Relaxed crystal structures

Sc2HfSe6 (P-31m), relaxed in r2SCAN+rVV10:
{"group": "P-31m", "cell": {"a": 6.543, "c": 5.969}, "sites": [["Hf", "1a", 0, 0, 0], ["Sc", "2c", "1/3", "2/3", 0], ["Se", "6k", 0.3295, 0, 0.2574]]}

CuMg2Se6 (Pbca), relaxed in r2SCAN+rVV10:
{"group": "Pbca", "cell": {"a": 18.889, "b": 6.326, "c": 6.383}, "sites": [["Cu", "4a", 0, 0, 0], ["Mg", "8c", 0.3372, 0.0032, 0.0039], ["Se", "8c", 0.1248, 0.4011, 0.4029], ["Se", "8c", 0.4699, 0.3811, 0.3896], ["Se", "8c", 0.797, 0.3946, 0.3875]]}

CuMg2Se6 (Pnnm), relaxed in r2SCAN+rVV10:
{"group": "Pnnm", "cell": {"a": 5.154, "b": 6.434, "c": 11.78}, "sites": [["Cu", "2a", 0, 0, 0], ["Mg", "4e", 0, 0, 0.3349], ["Se", "4g", 0.1698, 0.3768, 0], ["Se", "8h", 0.1879, 0.3941, 0.3408]]}

AlSi2Se6 (I-42d), relaxed in r2SCAN+rVV10:
{"group": "I-42d", "cell": {"a": 5.579, "c": 29.061}, "sites": [["Al", "4a", 0, 0, 0], ["Si", "8c", 0, 0, 0.3339], ["Se", "8d", 0.2481, 0.25, 0.125], ["Se", "16e", 0.2472, 0.2356, 0.457]]}

Sc2SnSe6 (P-31m), relaxed in r2SCAN+rVV10:
{"group": "P-31m", "cell": {"a": 6.633, "c": 5.865}, "sites": [["Sn", "1a", 0, 0, 0], ["Sc", "2c", "1/3", "2/3", 0], ["Se", "6k", 0.3371, 0, 0.262]]}

CuMg2Se6 (P21/c), relaxed in r2SCAN+rVV10:
{"group": "P2_1/c", "cell": {"a": 9.782, "b": 6.338, "c": 6.373, "beta": 103.14}, "sites": [["Cu", "2a", 0, 0, 0], ["Mg", "4e", 0.3213, 0.5059, 0.1173], ["Se", "4e", 0.0588, 0.6186, 0.9084], ["Se", "4e", 0.2493, 0.3996, 0.4886], ["Se", "4e", 0.4014, 0.6068, 0.7512]]}

LuSc2Se6 (P-3m1), relaxed in r2SCAN+rVV10:
{"group": "P-3m1", "cell": {"a": 3.981, "c": 17.017}, "sites": [["Lu", "1a", 0, 0, 0], ["Sc", "2d", "1/3", "2/3", 0.3396], ["Se", "2d", "1/3", "2/3", 0.0893], ["Se", "2d", "2/3", "1/3", 0.2646], ["Se", "2c", 0, 0, 0.43]]}

SrCu2Se6 (Pnnm), relaxed in r2SCAN+rVV10:
{"group": "Pnnm", "cell": {"a": 5.309, "b": 6.455, "c": 12.166}, "sites": [["Sr", "2a", 0, 0, 0], ["Cu", "4e", 0, 0, 0.3331], ["Se", "4g", 0.2331, 0.4541, 0], ["Se", "8h", 0.1663, 0.3799, 0.2971]]}

Cu2MgSe6 (Pnnm), relaxed in r2SCAN+rVV10:
{"group": "Pnnm", "cell": {"a": 5.073, "b": 6.36, "c": 11.423}, "sites": [["Mg", "2a", 0, 0, 0], ["Cu", "4e", 0, 0, 0.3313], ["Se", "4g", 0.1973, 0.4022, 0], ["Se", "8h", 0.1778, 0.3815, 0.3234]]}

CuMg2Se6 (P21/c), relaxed in r2SCAN+rVV10:
{"group": "P2_1/c", "cell": {"a": 9.347, "b": 6.401, "c": 6.536, "beta": 94.45}, "sites": [["Cu", "2a", 0, 0, 0], ["Mg", "4e", 0.3238, 0.005, 0.6647], ["Se", "4e", 0.0451, 0.38, 0.1262], ["Se", "4e", 0.3936, 0.3932, 0.7842], ["Se", "4e", 0.7417, 0.3934, 0.4565]]}

CuMg2Se6 (P-3), relaxed in r2SCAN+rVV10:
{"group": "P-3", "cell": {"a": 8.949, "c": 10.979}, "sites": [["Cu", "1a", 0, 0, 0], ["Cu", "3e", 0.5, 0, 0], ["Mg", "2d", "1/3", "2/3", 0.6697], ["Mg", "6g", 0.1686, 0.3322, 0.3273], ["Se", "2c", 0, 0, 0.391], ["Se", "2d", "1/3", "2/3", 0.0545], ["Se", "2d", "1/3", "2/3", 0.269], ["Se", "6g", 0.9079, 0.3157, 0.1921], ["Se", "6g", 0.5728, 0.645, 0.5346], ["Se", "6g", 0.2344, 0.971, 0.8816]]}
